Relaxed point defects in Tb3InSe6 (Pnnm)

Each is one defect in a periodic cell, named by the atoms that it adds and removes. Nearby atoms may have rearranged, and its site needn't be the most stable one. Unless it was free, the lattice is the bulk crystal's, which may come from another functional.

Tb in place of one Se atom (In12Se71Tb37, charge +1), loosely relaxed in r2SCAN:
120
Lattice="0 0 12.0385 14.1 0 0 0 17.33 0" pbc="T T T"
Tb 6.734 1.793 1.699
Se 4.516 3.558 1.849
Se 9.658 0.539 1.868
Se 8.465 4.084 1.86
Se 4.363 17.11 1.932
Se 1.274 1.53 2.028
Tb 13.538 3.93 1.989
Tb 2.609 6.205 1.966
Se 5.439 6.597 2.004
Se 13.806 6.889 1.977
Tb 10.642 6.968 1.973
In 7.023 8.661 1.999
Se 0.309 10.509 1.984
Tb 3.522 10.541 1.976
Se 8.65 10.678 1.976
Tb 11.455 11.224 1.979
Se 5.471 13.086 1.99
Tb 0.551 13.465 1.98
Se 9.585 13.646 1.985
Se 12.673 15.857 1.995
In 7.216 16.339 2.009
Se 11.492 4.989 3.917
Se 8.428 7.118 3.928
Tb 3.443 1.826 3.997
Se 12.515 2.067 4.015
Tb 9.724 2.517 3.987
Se 1.631 4.4 3.958
Se 2.72 8.329 3.98
In 0.016 8.698 3.991
Se 11.403 9.046 3.986
Se 5.679 10.159 3.983
Se 2.565 12.391 3.988
Tb 7.602 12.438 4.022
Se 12.518 12.959 3.995
Tb 4.383 14.779 4.017
Se 1.574 15.326 3.977
Tb 10.592 15.38 4.05
In 14.044 17.324 4.041
Tb 6.506 4.787 4.052
Se 6.799 1.856 4.349
Se 7.392 15.276 4.291
Se 9.748 0.325 5.985
Se 1.36 1.525 6.004
Se 4.445 3.738 5.993
Tb 13.558 3.912 5.987
Se 8.693 4.335 5.993
Tb 2.653 6.17 5.985
Se 5.485 6.633 5.991
Tb 10.574 6.823 5.987
Se 13.795 6.853 5.975
In 7.05 8.66 6.008
Se 0.321 10.498 5.997
Tb 3.52 10.534 6.004
Se 8.656 10.651 6.01
Tb 11.485 11.182 6.016
Se 5.41 12.994 6.012
Tb 0.583 13.463 6.015
Se 9.676 13.534 6.044
Se 12.739 15.8 6.016
Se 4.365 16.98 6
In 7.068 17.198 6.258
Tb 3.533 1.842 8.023
Se 12.522 2.06 7.97
Tb 9.706 2.501 7.995
Se 1.614 4.404 8.002
Tb 6.5 4.758 7.983
Se 11.527 4.974 8.007
Se 8.417 7.131 8.006
Se 2.713 8.321 7.993
In 0.01 8.672 7.993
Se 11.4 9.015 8.003
Se 5.696 10.173 7.991
Se 2.571 12.398 8.007
Tb 7.6 12.543 7.992
Se 12.549 12.962 8.006
Tb 4.463 14.836 8.031
Se 1.607 15.327 8.021
Tb 10.51 15.477 8.034
In 14.063 17.316 8.005
Se 6.753 1.84 8.082
Se 7.361 15.447 8.163
Se 1.293 1.536 9.939
Se 5.451 6.666 9.932
Se 9.755 0.386 10.007
Tb 13.554 3.935 9.974
Se 8.597 4.239 10.021
Tb 2.642 6.156 10.007
Tb 10.582 6.855 9.997
Se 13.81 6.876 10.007
In 7.055 8.684 9.973
Se 0.325 10.5 10.002
Tb 3.526 10.533 10.001
Se 8.655 10.681 9.994
Tb 11.484 11.198 10
Se 5.414 12.976 10.009
Tb 0.573 13.459 10.01
Se 9.676 13.552 9.999
Se 12.717 15.818 10.015
Se 4.388 17.051 10.049
Se 4.519 3.651 10.105
In 6.963 0.874 10.616
Se 7.365 15.362 11.697
Tb 9.901 2.547 11.922
Tb 6.477 4.947 11.926
Tb 3.234 1.747 11.977
Se 12.62 2.094 11.992
Se 1.577 4.408 12.017
Se 11.534 5.019 12.029
Se 8.416 7.176 12.02
Se 2.727 8.325 12.01
In 0.02 8.707 12.004
Se 11.406 9.051 12.008
Se 5.693 10.156 12.027
Se 2.573 12.401 12.018
Tb 7.603 12.496 11.987
Se 12.517 12.969 12.021
Tb 4.421 14.836 11.988
Se 1.587 15.326 12.032
Tb 10.524 15.487 11.985
In 14.02 17.279 12.026

Tb in place of one Se atom (In12Se71Tb37, charge +3), relaxed in r2SCAN:
120
Lattice="0 0 12.0385 14.1 0 0 0 17.33 0" pbc="T T T"
Se 6.749 1.81 0
Tb 3.55 1.868 -0.001
Tb 9.736 2.489 0.003
Se 11.592 4.974 0.001
Se 8.541 7.041 0.001
Se 3.419 8.685 0
In 13.944 8.747 0.001
Se 11.314 9.042 0.001
Se 2.518 12.442 0.002
Tb 7.647 12.796 0.002
Se 12.439 12.936 0.001
Se 1.53 15.322 0.001
Tb 10.584 15.498 -0.001
Se 7.331 15.586 0
Se 8.435 10.658 1.756
Se 5.539 6.615 1.9
Se 5.413 12.952 1.937
In 7.045 0.039 2.028
Se 9.763 0.333 2.006
Se 1.375 1.551 1.996
Se 4.512 3.682 2.032
Tb 13.595 3.912 1.998
Se 8.681 4.226 2.016
Tb 2.746 6.137 2.033
Tb 10.597 6.782 1.997
Se 13.957 6.906 1.961
Se 0.284 10.505 1.994
Tb 11.318 11.211 1.987
Tb 0.466 13.506 2.004
Se 9.59 13.626 2.036
Se 12.712 15.838 2.006
Se 4.329 16.961 2.003
Tb 3.259 10.651 2.107
In 7.089 8.611 2.828
In -0.001 0.042 3.996
Tb 3.518 1.83 4.014
Se 6.746 1.793 4.043
Se 12.54 2.069 4.005
Tb 9.725 2.478 4.015
Se 1.63 4.418 4.007
Tb 6.515 4.698 3.995
Se 11.594 4.988 3.995
Se 2.712 8.336 4.015
In 14.083 8.678 4.005
Se 11.352 9.037 3.972
Tb 7.574 12.583 3.997
Se 12.453 12.931 4.002
Tb 4.363 14.827 4.004
Se 1.542 15.329 4.005
Se 7.302 15.486 3.987
Tb 10.582 15.495 4.023
Se 8.511 6.977 4.138
Se 5.546 10.328 4.088
Se 2.464 12.443 4.077
Se 9.743 0.308 6.018
Se 1.365 1.544 6.018
Se 4.497 3.724 6.021
Tb 13.576 3.895 6.018
Se 8.668 4.208 6.019
Tb 2.659 6.158 6.017
Se 5.495 6.595 6.017
Tb 10.757 6.848 6.022
Se 13.808 6.875 6.018
In 6.851 8.754 6.013
Se 0.238 10.495 6.023
Tb 3.322 10.513 6.018
Se 8.555 10.675 6.025
Tb 11.411 11.188 6.021
Se 5.431 13.095 6.019
Tb 0.46 13.511 6.019
Se 9.577 13.584 6.017
Se 12.718 15.842 6.018
Se 4.309 16.963 6.022
In 7.027 17.274 6.018
Se 8.513 6.971 7.903
Se 5.543 10.328 7.95
In 0.004 0.044 8.035
Tb 3.524 1.83 8.023
Se 6.748 1.793 7.997
Se 12.539 2.068 8.029
Tb 9.725 2.477 8.027
Se 1.628 4.42 8.028
Tb 6.515 4.698 8.041
Se 11.597 4.987 8.042
Se 2.712 8.335 8.023
In 14.082 8.676 8.036
Se 2.463 12.443 7.964
Tb 7.573 12.583 8.046
Se 12.45 12.934 8.04
Tb 4.364 14.826 8.034
Se 1.542 15.328 8.034
Se 7.305 15.487 8.049
Tb 10.588 15.496 8.016
Se 11.351 9.038 8.068
In 7.093 8.614 9.2
Tb 3.259 10.651 9.929
In 7.045 0.036 10.011
Se 9.763 0.334 10.031
Se 1.376 1.551 10.036
Se 4.513 3.683 10.009
Tb 13.595 3.912 10.04
Se 8.684 4.226 10.022
Tb 2.745 6.134 10.002
Tb 10.597 6.778 10.045
Se 0.285 10.504 10.047
Tb 0.465 13.507 10.034
Se 9.59 13.623 9.996
Se 12.712 15.838 10.035
Se 4.328 16.964 10.037
Se 5.54 6.618 10.132
Se 13.956 6.905 10.078
Tb 11.317 11.211 10.054
Se 5.414 12.952 10.105
Se 8.434 10.656 10.293
In 0.009 0.045 12.034
Se 12.55 2.068 12.037
Se 1.667 4.457 12.037
Tb 6.56 4.713 12.037
Tb 6.554 8.877 12.033
Tb 4.34 14.85 12.035

Tb in place of one Se atom (In12Se71Tb37, charge +5), relaxed in r2SCAN:
120
Lattice="0 0 12.0385 14.1 0 0 0 17.33 0" pbc="T T T"
In 0.019 0.043 0
Se 6.742 1.812 0
Tb 3.541 1.897 0
Tb 9.751 2.443 0.002
Se 1.685 4.484 -0.001
Tb 6.623 4.7 -0.001
Se 11.596 4.946 0
Se 8.509 7.075 0.001
Se 3.309 8.623 0
Tb 6.216 8.553 -0.001
In 13.898 8.722 0
Se 11.271 9.017 0
Se 2.487 12.435 0
Tb 7.547 12.797 0.001
Se 12.422 12.918 0
Se 1.515 15.314 0
Tb 10.592 15.467 0.001
Se 7.316 15.567 -0.001
Se 8.351 10.628 1.805
Se 5.372 12.96 1.942
In 7.037 0.023 2.022
Se 9.755 0.296 2.003
Se 1.405 1.563 1.993
Se 4.556 3.812 2.004
Tb 13.616 3.896 1.996
Se 8.7 4.203 2.006
Tb 2.723 6.18 2.047
Tb 10.623 6.721 2.005
Se 5.636 6.755 2.037
Se 13.941 6.898 1.968
Se 0.247 10.497 1.987
Tb 11.337 11.182 1.998
Tb 0.437 13.51 2.003
Se 9.551 13.544 2.011
Se 12.694 15.826 2.007
Se 4.322 16.984 2.002
Tb 3.187 10.674 2.117
In 7.324 8.624 2.958
In 0 0.025 4.011
Se 6.741 1.779 4.032
Tb 3.531 1.855 4.01
Se 12.563 2.052 4.001
Tb 9.748 2.43 4.01
Se 1.654 4.427 3.998
Tb 6.563 4.656 4.025
Se 11.628 4.954 3.998
Se 2.705 8.35 4.023
In 14.071 8.675 4.009
Se 11.333 9.025 3.971
Se 5.541 10.3 3.991
Tb 7.539 12.583 4.013
Se 12.43 12.917 4.002
Tb 4.353 14.843 4.007
Se 1.533 15.321 4.002
Tb 10.57 15.449 4.021
Se 7.299 15.474 3.986
Se 2.445 12.446 4.081
Se 8.591 6.87 4.177
Se 9.737 0.281 6.018
Se 1.395 1.543 6.017
Se 4.52 3.723 6.021
Tb 13.602 3.873 6.018
Se 8.691 4.158 6.019
Tb 2.671 6.154 6.019
Se 5.511 6.572 6.016
Tb 10.84 6.842 6.022
Se 13.835 6.864 6.018
In 6.678 8.821 6.016
Se 0.225 10.49 6.019
Tb 3.309 10.536 6.017
Se 8.505 10.629 6.021
Tb 11.388 11.167 6.021
Se 5.389 13.054 6.02
Tb 0.434 13.513 6.018
Se 9.554 13.545 6.017
Se 12.698 15.828 6.02
Se 4.309 16.965 6.021
In 7.023 17.263 6.019
Se 8.59 6.87 7.866
In 0 0.025 8.029
Se 6.741 1.778 8.008
Tb 3.532 1.854 8.028
Se 12.563 2.052 8.034
Tb 9.748 2.429 8.033
Se 1.653 4.426 8.038
Tb 6.561 4.655 8.011
Se 11.628 4.953 8.038
Se 2.705 8.35 8.016
In 14.071 8.676 8.028
Se 5.54 10.302 8.04
Se 2.444 12.445 7.959
Tb 7.539 12.583 8.028
Se 12.429 12.918 8.038
Tb 4.353 14.842 8.028
Se 1.533 15.32 8.035
Tb 10.57 15.448 8.019
Se 7.301 15.474 8.05
Se 11.334 9.024 8.068
In 7.318 8.626 9.078
Tb 3.189 10.674 9.917
In 7.037 0.022 10.016
Se 9.755 0.296 10.033
Se 1.406 1.562 10.042
Se 4.555 3.813 10.037
Tb 13.616 3.897 10.042
Se 8.7 4.204 10.031
Tb 2.721 6.179 9.99
Tb 10.622 6.718 10.038
Se 5.636 6.754 9.998
Tb 11.336 11.182 10.04
Tb 0.437 13.51 10.034
Se 9.551 13.543 10.024
Se 12.695 15.826 10.032
Se 4.322 16.984 10.039
Se 13.94 6.899 10.069
Se 0.248 10.494 10.053
Se 5.373 12.961 10.098
Se 8.349 10.626 10.237
Se 12.566 2.056 12.037
Tb 4.314 14.871 12.036

Tb in place of one Se atom (In12Se71Tb37, charge +4, atomic moments summing to 0.7 μB), relaxed in r2SCAN:
120
Lattice="0 0 12.0385 14.1 0 0 0 17.33 0" pbc="T T T"
Se 6.747 1.813 0.001
Tb 3.546 1.888 -0.001
Tb 9.741 2.473 0.002
Se 1.681 4.478 -0.001
Tb 6.596 4.72 -0.001
Se 11.597 4.967 0.001
Se 8.535 7.047 0.002
Se 3.434 8.693 -0.001
In 13.922 8.744 0.001
Se 11.292 9.037 0.001
Se 2.502 12.453 0.002
Tb 7.593 12.796 0.002
Se 12.429 12.93 0.001
Se 1.521 15.327 0.001
Tb 10.585 15.481 0
Se 7.326 15.583 0
Se 8.371 10.619 1.78
Se 5.392 12.967 1.94
In 7.042 0.038 2.027
Se 9.76 0.316 2.003
Se 1.389 1.56 1.995
Se 4.535 3.743 2.019
Tb 13.608 3.91 1.997
Se 8.696 4.22 2.014
Tb 2.748 6.162 2.041
Se 5.591 6.672 1.95
Tb 10.614 6.762 1.999
Se 13.956 6.908 1.963
Se 0.271 10.507 1.99
Tb 11.33 11.197 1.993
Tb 0.454 13.513 2.004
Se 9.567 13.575 2.024
Se 12.7 15.833 2.006
Se 4.327 16.978 2.001
Tb 3.235 10.674 2.108
In 7.146 8.605 2.902
In -0.001 0.04 4.001
Tb 3.526 1.849 4.011
Se 6.745 1.792 4.041
Se 12.549 2.066 4.003
Tb 9.734 2.458 4.012
Se 1.644 4.428 4.002
Tb 6.539 4.685 4.007
Se 11.61 4.978 3.996
Se 2.714 8.347 4.016
In 14.082 8.682 4.005
Se 11.345 9.036 3.972
Tb 7.552 12.588 4.006
Se 12.442 12.927 4
Tb 4.356 14.843 4.005
Se 1.536 15.331 4.004
Se 7.301 15.483 3.986
Tb 10.575 15.475 4.021
Se 5.542 10.325 4.057
Se 2.457 12.451 4.082
Se 8.546 6.939 4.155
Se 9.741 0.297 6.018
Se 1.38 1.548 6.018
Se 4.509 3.731 6.021
Tb 13.59 3.889 6.018
Se 8.683 4.191 6.019
Tb 2.665 6.164 6.018
Se 5.505 6.591 6.017
Tb 10.801 6.846 6.021
Se 13.821 6.876 6.018
In 6.833 8.76 6.013
Se 0.234 10.497 6.021
Tb 3.315 10.519 6.018
Se 8.54 10.67 6.023
Tb 11.406 11.184 6.021
Se 5.412 13.084 6.02
Tb 0.45 13.517 6.019
Se 9.566 13.572 6.017
Se 12.706 15.838 6.019
Se 4.309 16.969 6.022
In 7.026 17.272 6.018
Se 8.548 6.935 7.888
In 0.002 0.042 8.031
Tb 3.529 1.85 8.026
Se 6.746 1.791 7.999
Se 12.55 2.066 8.032
Tb 9.734 2.457 8.03
Se 1.643 4.429 8.033
Tb 6.538 4.684 8.029
Se 11.612 4.978 8.042
Se 2.713 8.347 8.022
In 14.082 8.681 8.034
Se 5.539 10.327 7.977
Se 2.456 12.451 7.959
Tb 7.552 12.589 8.036
Se 12.441 12.929 8.041
Tb 4.357 14.842 8.031
Se 1.536 15.331 8.035
Tb 10.578 15.475 8.018
Se 11.345 9.036 8.069
Se 7.303 15.485 8.05
In 7.145 8.608 9.125
Tb 3.236 10.675 9.928
In 7.042 0.036 10.013
Se 9.76 0.316 10.033
Se 1.389 1.561 10.039
Se 4.535 3.745 10.023
Tb 13.608 3.91 10.041
Se 8.697 4.22 10.024
Tb 2.747 6.16 9.994
Tb 10.613 6.759 10.044
Tb 11.329 11.197 10.047
Tb 0.454 13.514 10.035
Se 9.568 13.573 10.01
Se 12.701 15.834 10.035
Se 4.326 16.98 10.039
Se 5.592 6.674 10.083
Se 13.955 6.909 10.076
Se 0.273 10.505 10.051
Se 5.393 12.967 10.101
Se 8.368 10.615 10.264
In 0.009 0.049 12.035
Se 12.556 2.069 12.036
Tb 6.484 8.823 12.034
Tb 4.327 14.87 12.035

In in place of one Se atom (In13Se71Tb36, charge +1), loosely relaxed in r2SCAN:
120
Lattice="0 0 12.0385 14.1 0 0 0 17.33 0" pbc="T T T"
Tb 3.257 1.943 0.011
Se 12.58 2.07 0.013
Tb 6.396 4.891 0.038
Se 2.714 8.33 0.009
In 0.015 8.698 0.007
Se 11.397 9.051 0.011
Se 5.704 10.174 0.009
Se 2.591 12.383 0.014
Tb 7.61 12.51 0.032
Se 12.527 12.946 0.014
Tb 4.421 14.825 0.003
Se 1.601 15.302 0.031
Se 7.389 15.408 0.043
Tb 10.621 15.419 0.001
Se 9.711 0.354 1.911
Se 8.539 4.143 1.917
Se 4.443 3.747 2.004
Tb 13.534 3.927 2.022
Tb 2.629 6.172 2.023
Se 5.447 6.676 2.047
Tb 10.588 6.876 2.001
Se 13.777 6.875 2.008
In 7.07 8.663 2.004
Se 0.31 10.499 2.021
Tb 3.541 10.521 2.016
Se 8.642 10.689 2.03
Tb 11.466 11.2 2.031
Se 5.463 13.05 2.032
Tb 0.572 13.449 2.021
Se 9.64 13.595 2.037
Se 12.737 15.83 2.02
Se 4.397 17.031 1.979
Se 1.312 1.516 2.057
In 7.091 17.099 2.115
Se 6.743 1.791 3.928
Tb 3.507 1.868 4.008
Se 12.492 2.05 4.012
Tb 9.681 2.524 3.994
Se 1.575 4.403 4.018
Tb 6.478 4.757 3.99
Se 11.49 4.971 3.978
Se 8.41 7.114 3.983
Se 2.707 8.326 4.025
In -0.001 8.676 4.024
Se 11.386 9.025 4.023
Se 5.701 10.181 4.03
Se 2.577 12.386 4.025
Tb 7.606 12.514 4.035
Se 12.534 12.963 4.029
Tb 4.392 14.796 4.029
Se 1.587 15.319 4.014
Tb 10.601 15.441 4.029
In 14.084 0.016 4.052
Se 7.368 15.446 4.102
In 7.034 0.064 5.991
Se 9.758 0.343 5.984
Se 1.347 1.538 6.016
Se 4.469 3.699 6.016
Tb 13.529 3.917 6.009
Se 8.634 4.276 5.995
Tb 2.654 6.152 6.022
Se 5.484 6.612 6.01
Tb 10.556 6.818 6.02
Se 13.78 6.857 6.028
In 7.04 8.655 6.015
Se 0.308 10.497 6.026
Tb 3.536 10.528 6.031
Se 8.634 10.675 6.041
Tb 11.461 11.192 6.022
Se 5.449 13.056 6.049
Tb 0.589 13.452 6.033
Se 9.642 13.586 6.028
Se 12.764 15.808 6.023
Se 4.336 16.98 6.019
In 14.079 0.013 8.015
Tb 3.51 1.815 8.033
Se 6.756 1.817 7.964
Se 12.514 2.073 7.985
Tb 9.682 2.49 7.996
Se 1.584 4.406 8.028
Tb 6.477 4.75 8
Se 2.716 8.328 8.019
In 0.006 8.687 8.025
Se 11.389 9.041 8.026
Se 5.704 10.18 8.033
Se 2.591 12.396 8.038
Tb 7.609 12.531 8.041
Se 12.537 12.952 8.03
Se 1.609 15.331 8.043
Tb 10.645 15.441 8.024
Se 7.361 15.487 7.975
Se 11.463 4.974 8.071
Se 8.42 7.098 8.068
Tb 4.424 14.85 8.055
Se 10.056 0.327 9.961
Se 1.283 1.551 9.993
Se 4.455 3.713 10.021
Tb 13.522 3.928 10.006
Tb 2.622 6.191 10.024
Se 5.447 6.645 10.001
Tb 10.618 6.934 10.036
Se 13.785 6.88 10.029
In 7.056 8.658 10.019
Se 0.31 10.5 10.036
Tb 3.543 10.526 10.04
Se 8.637 10.693 10.045
Tb 11.462 11.207 10.035
Se 5.47 13.062 10.043
Tb 0.603 13.439 10.045
Se 9.627 13.614 10.028
Se 12.816 15.751 10.039
In 7.428 17.145 9.961
Se 8.442 4.044 10.114
Se 4.356 17.116 10.161
In 6.353 1.757 11.529
Tb 9.83 2.528 12.005
Se 1.545 4.436 12.037
Se 11.502 4.985 12.017
Se 8.415 7.135 12.024
In 14.073 17.296 12.018

In in place of one Se atom (In13Se71Tb36, charge +3), loosely relaxed in r2SCAN:
120
Lattice="0 0 12.0385 14.1 0 0 0 17.33 0" pbc="T T T"
Se 6.736 1.828 -0.001
Tb 3.542 1.879 -0.001
Tb 9.711 2.495 0.001
Se 1.619 4.404 -0.001
Tb 6.551 4.759 0
Se 11.55 4.937 0
Se 8.4 7.176 0.001
Se 2.705 8.366 -0.001
In 13.975 8.699 0
In 5.488 8.809 0.003
Se 11.321 9.022 0.001
Se 2.576 12.355 0.001
Tb 7.634 12.751 0.002
Se 12.485 12.941 0.001
Se 1.566 15.276 0
Tb 10.603 15.514 0
Se 8.547 10.77 1.921
In 7.04 0.02 2.012
Se 9.756 0.345 2.004
Se 1.382 1.528 1.999
Se 4.511 3.774 2.02
Tb 13.568 3.874 2.007
Se 8.658 4.275 2.008
Tb 2.636 6.144 2.026
Se 5.512 6.733 1.966
Tb 10.619 6.755 1.998
Se 13.816 6.867 1.996
Se 0.276 10.491 2.008
Tb 11.409 11.207 2.008
Se 5.444 12.96 1.952
Tb 0.506 13.465 2.006
Se 9.613 13.636 2.004
Se 12.738 15.821 2.007
Se 4.331 16.973 2.001
Tb 3.336 10.59 2.122
In 7.364 8.588 2.43
In 0.013 0 4.007
Tb 3.525 1.833 4.012
Se 6.744 1.8 4.019
Se 12.54 2.028 4.008
Tb 9.721 2.484 4.013
Se 1.605 4.391 4.012
Tb 6.512 4.698 4.035
Se 11.564 4.939 4.011
Se 2.7 8.321 4.023
In 14.071 8.673 4.019
Se 11.351 9.02 3.991
Se 5.666 10.186 3.972
Tb 7.584 12.575 4.022
Se 12.477 12.945 4.013
Tb 4.394 14.807 3.997
Se 1.572 15.288 4.006
Se 7.324 15.496 3.997
Tb 10.586 15.487 4.023
Se 8.472 7.009 4.12
Se 2.525 12.384 4.059
Se 9.747 0.328 6.017
Se 1.378 1.516 6.017
Se 4.484 3.705 6.021
Tb 13.564 3.862 6.019
Se 8.663 4.238 6.017
Tb 2.645 6.133 6.019
Se 5.477 6.599 6.017
Tb 10.74 6.834 6.022
Se 13.793 6.845 6.019
In 6.949 8.697 6.02
Se 0.259 10.485 6.02
Tb 3.499 10.483 6.02
Se 8.577 10.68 6.022
Tb 11.419 11.181 6.019
Se 5.43 13.026 6.02
Tb 0.5 13.466 6.018
Se 9.598 13.597 6.016
Se 12.737 15.819 6.02
Se 4.327 16.95 6.019
In 7.036 17.288 6.017
Se 8.47 7.01 7.923
In 0.013 0 8.028
Tb 3.527 1.829 8.025
Se 6.744 1.8 8.019
Se 12.54 2.028 8.027
Tb 9.72 2.484 8.028
Se 1.604 4.39 8.025
Tb 6.511 4.697 8.003
Se 11.563 4.94 8.028
Se 2.7 8.32 8.016
In 14.072 8.673 8.019
Se 11.349 9.021 8.049
Se 2.524 12.384 7.981
Tb 7.584 12.574 8.019
Se 12.476 12.945 8.026
Tb 4.395 14.807 8.038
Se 1.573 15.288 8.032
Se 7.326 15.496 8.037
Tb 10.585 15.485 8.015
Se 5.666 10.185 8.066
In 7.361 8.589 9.611
Tb 3.334 10.591 9.916
In 7.041 0.019 10.023
Se 9.757 0.344 10.03
Se 1.382 1.528 10.037
Se 4.51 3.776 10.018
Tb 13.568 3.874 10.031
Se 8.656 4.274 10.027
Tb 2.634 6.145 10.011
Tb 10.618 6.757 10.044
Se 13.814 6.867 10.041
Se 0.275 10.492 10.03
Tb 11.408 11.207 10.033
Tb 0.505 13.466 10.031
Se 9.613 13.634 10.03
Se 12.738 15.822 10.03
Se 4.332 16.973 10.037
Se 5.511 6.734 10.075
Se 8.545 10.769 10.122
Se 5.442 12.961 10.087
In 0.024 0.007 12.035
Se 12.538 2.032 12.037
Tb 4.376 14.828 12.037
Se 7.336 15.557 12.037

In in place of one Se atom (In13Se71Tb36, charge -1), relaxed in r2SCAN:
120
Lattice="0 0 12.0385 14.1 0 0 0 17.33 0" pbc="T T T"
Se 6.771 1.788 -0.001
Se 11.549 4.962 0
In 0.002 8.676 0.004
Se 11.401 9.02 -0.001
In 5.449 9.821 0.018
Se 2.532 12.384 0.003
Se 12.514 12.954 0.001
Se 1.571 15.301 -0.001
Se 7.354 15.546 0
Tb 10.618 15.544 -0.001
In 7.062 0.01 2.021
Se 9.78 0.361 2.004
Se 1.34 1.507 2.011
Se 4.464 3.581 2.002
Tb 13.538 3.903 2.001
Se 8.64 4.242 2.012
Tb 2.682 6.076 2.006
Tb 10.488 6.829 1.971
Se 13.863 6.849 1.993
Se 0.302 10.477 2.015
Se 8.641 10.726 1.984
Tb 11.424 11.196 2
Se 5.498 12.989 1.959
Tb 0.553 13.448 2.001
Se 9.662 13.686 1.995
Se 12.757 15.82 2.011
Se 4.347 16.934 2.001
Se 5.47 6.47 2.056
In 6.891 8.71 2.094
Tb 3.402 10.516 2.107
In 0.003 0.011 4.007
Tb 3.515 1.797 4.009
Se 6.764 1.789 4.036
Se 12.521 2.046 4.012
Tb 9.715 2.525 4.013
Se 1.584 4.365 4.017
Tb 6.478 4.713 4.02
Se 11.521 4.977 4.002
Se 8.358 7.168 3.997
Se 2.71 8.272 4.025
In 14.091 8.642 4.018
Se 11.383 9.015 4.001
Tb 7.623 12.535 4.007
Se 12.509 12.937 4.011
Tb 4.405 14.781 4.001
Se 1.579 15.307 4.012
Se 7.356 15.486 3.993
Tb 10.597 15.499 4.015
Se 5.652 10.219 4.115
Se 2.553 12.414 4.058
Se 9.767 0.342 6.017
Se 1.343 1.51 6.019
Se 4.463 3.662 6.018
Tb 13.531 3.898 6.018
Se 8.658 4.278 6.014
Tb 2.656 6.121 6.022
Se 5.466 6.584 6.015
Tb 10.542 6.826 6.021
Se 13.791 6.832 6.019
In 7.001 8.667 6.049
Se 0.286 10.479 6.017
Tb 3.507 10.486 6.024
Se 8.633 10.683 6.017
Tb 11.443 11.174 6.023
Se 5.48 13.092 6.018
Tb 0.545 13.455 6.017
Se 9.635 13.62 6.014
Se 12.75 15.815 6.016
Se 4.336 16.945 6.021
In 7.053 17.278 6.013
Se 5.654 10.221 7.948
In 0.005 0.01 8.026
Tb 3.517 1.796 8.023
Se 6.763 1.781 7.998
Se 12.52 2.044 8.021
Tb 9.714 2.523 8.026
Se 1.584 4.366 8.019
Tb 6.481 4.71 8.012
Se 11.523 4.976 8.034
Se 8.364 7.164 8.042
Se 2.708 8.279 8.013
In 14.095 8.647 8.021
Se 11.386 9.013 8.04
Se 2.556 12.41 7.986
Tb 7.628 12.538 8.026
Se 12.512 12.941 8.025
Tb 4.407 14.773 8.036
Se 1.578 15.303 8.026
Se 7.357 15.491 8.035
Tb 10.6 15.498 8.02
In 7.06 0.004 10.017
Se 9.778 0.359 10.024
Se 1.341 1.508 10.023
Se 4.466 3.582 10.037
Tb 13.537 3.907 10.033
Se 8.642 4.246 10.017
Tb 2.688 6.076 10.032
Se 5.472 6.481 9.958
Se 13.867 6.856 10.045
In 6.909 8.712 10.005
Se 0.306 10.476 10.029
Tb 3.409 10.529 9.951
Se 8.654 10.732 10.039
Tb 11.429 11.199 10.035
Tb 0.55 13.448 10.038
Se 9.661 13.691 10.035
Se 12.757 15.82 10.024
Se 4.345 16.937 10.033
Tb 10.491 6.831 10.068
Se 5.498 12.992 10.081
In 0.014 0.015 12.036
Tb 3.516 1.777 12.035
Se 12.524 2.038 12.034
Tb 9.713 2.532 12.036
Se 1.587 4.349 12.037
Tb 6.493 4.736 12.03
Se 8.446 7.087 12.037
Se 2.848 8.292 12.037
Tb 7.747 12.697 12.035
Tb 4.39 14.767 12.035
